Relaxed structures from a DFT study of the aqueous cleavage of the Si-N bond of Si(NHSiH3)3-NH2 (a cluster model of silicon nitride) by HF with HCl; 3 further explicit waters, its parts already together

They can include metastable forms and fragments. Learned potentials proposed many of the starting structures.

The reactants' complex (1 Cl, 1 F, 22 H, 4 N, 3 O and 4 Si atoms, singlet), relaxed in B3LYP-D4 in a continuum of water:
35
pbc="F F F"
Si 2.415 -0.967 -3.283
N 1.019 -0.323 -2.47
Si 0.765 -0.265 -0.792
N 2.212 -0.551 0.052
Si 2.49 -1.826 1.201
N -0.482 -1.281 -0.266
Si -1.167 -2.619 -1.131
N 0.231 1.439 -0.381
F -2.442 1.634 -1.251
Cl -2.15 -0.786 2.554
O -3.348 1.595 0.956
O -1.94 3.536 2.197
O -0.09 1.523 2.438
H 2.121 -0.951 -4.736
H 3.63 -0.153 -3.022
H 2.702 -2.356 -2.85
H 0.264 -0.002 -3.079
H 2.994 0.091 -0.093
H 2.189 -3.154 0.612
H 1.658 -1.672 2.421
H 3.921 -1.766 1.58
H -0.931 -1.09 0.644
H -0.098 -3.408 -1.791
H -2.128 -2.194 -2.182
H -1.885 -3.471 -0.154
H 0.891 2.154 -0.708
H -0.699 1.655 -0.793
H -2.855 1.6 -0.283
H 0.68 1.413 3.017
H -2.92 2.357 1.434
H -3.024 0.788 1.436
H -2.296 3.833 3.049
H -1.199 2.925 2.422
H -0.668 0.735 2.596
H 0.14 1.554 0.656

The products' complex (1 Cl, 1 F, 22 H, 4 N, 3 O and 4 Si atoms, singlet), relaxed in B3LYP-D4 in a continuum of water:
35
pbc="F F F"
Si -0.229 1.067 -2.619
N 0.006 0.461 -1.016
Si -0.461 1.133 0.476
N 0.009 2.767 0.618
Si 1.465 3.51 0.038
N 0.095 0.212 1.791
Si 1.048 0.765 3.124
N -1.855 -2.574 -2.117
F -2.101 1.15 0.535
Cl 1.202 -2.709 -1.1
O 3.328 -0.681 0.212
O -0.624 -2.691 1.454
O -2.932 -1.711 0.312
H -0.981 0.099 -3.461
H -0.999 2.329 -2.52
H 1.062 1.339 -3.302
H 0.456 -0.463 -0.96
H -0.629 3.382 1.127
H 1.28 4.186 -1.274
H 2.494 2.457 -0.131
H 1.93 4.523 1.017
H -1.994 -1.936 -2.909
H 1.44 -0.427 3.916
H 2.273 1.474 2.674
H 0.306 1.7 4.011
H -0.011 -2.816 0.692
H -0.837 -2.662 -1.912
H -2.338 -2.198 -1.26
H -2.239 -3.494 -2.358
H 2.936 0.202 0.127
H -2.164 -2.062 0.824
H -0.585 -3.515 1.962
H -0.135 -0.789 1.801
H -2.878 -0.745 0.409
H 2.66 -1.281 -0.182

An intermediate (1 Cl, 1 F, 22 H, 4 N, 3 O and 4 Si atoms, singlet), relaxed in B3LYP-D4 in a continuum of water:
35
pbc="F F F"
Si 1.229 -0.657 -3.741
N 0.711 0.338 -2.418
Si 0.719 -0.071 -0.748
N -0.89 -0.732 -0.078
Si -1.458 -2.368 -0.605
N 2.004 0.027 0.392
Si 3.128 -1.228 0.797
N 0.106 1.721 -0.264
F 1.172 -1.698 -1.133
Cl -3.094 1.372 -0.999
O -0.558 1.949 2.59
O -0.655 -0.767 2.738
O -3.136 2.468 1.927
H 1.14 0.185 -4.962
H 0.375 -1.853 -3.944
H 2.632 -1.121 -3.599
H -0.814 -0.747 0.973
H -1.663 -0.056 -0.283
H -1.402 -2.437 -2.075
H -0.636 -3.392 0.062
H -2.86 -2.453 -0.138
H 2.124 0.89 0.919
H 2.471 -2.435 1.361
H 4.031 -0.668 1.837
H 3.963 -1.659 -0.352
H -0.014 1.852 0.756
H -0.81 1.945 -0.687
H -0.546 0.212 2.827
H -1.507 2.193 2.434
H 0.208 -1.14 2.973
H -0.228 2.559 3.267
H 0.446 1.284 -2.684
H 0.767 2.439 -0.577
H -3.181 2.112 1.006
H -3.772 1.936 2.43

An intermediate (1 Cl, 1 F, 22 H, 4 N, 3 O and 4 Si atoms, singlet), relaxed in B3LYP-D4 in a continuum of water:
35
pbc="F F F"
Si 2.316 -1.685 2.974
N 0.883 -1.866 2.026
Si 0.258 -0.736 0.87
N -0.964 0.448 1.403
Si -0.535 1.793 2.448
N 0.767 -0.707 -0.787
Si 2.174 0.08 -1.402
N -1.203 -2.002 0.392
F 1.519 0.395 1.272
Cl -2.952 -0.923 -2.28
O -2.094 1.503 -0.748
O -0.491 2.572 -2.394
O -0.718 0.453 -4.052
H 3.547 -1.511 2.159
H 2.258 -0.554 3.934
H 2.471 -2.939 3.761
H 0.407 -2.758 2.148
H -1.843 0.024 1.711
H 0.192 2.832 1.685
H 0.257 1.4 3.637
H -1.818 2.373 2.923
H 0.237 -1.23 -1.481
H 2.286 -0.282 -2.84
H 2.108 1.566 -1.325
H 3.429 -0.337 -0.729
H -1.814 -2.228 1.184
H -1.815 -1.656 -0.367
H -1.098 0.651 -4.922
H -0.823 -2.895 0.061
H -1.595 1.113 0.086
H -0.492 1.853 -3.083
H -1.405 1.976 -1.37
H 0.418 2.608 -2.054
H -2.442 0.706 -1.266
H -1.426 -0.037 -3.572
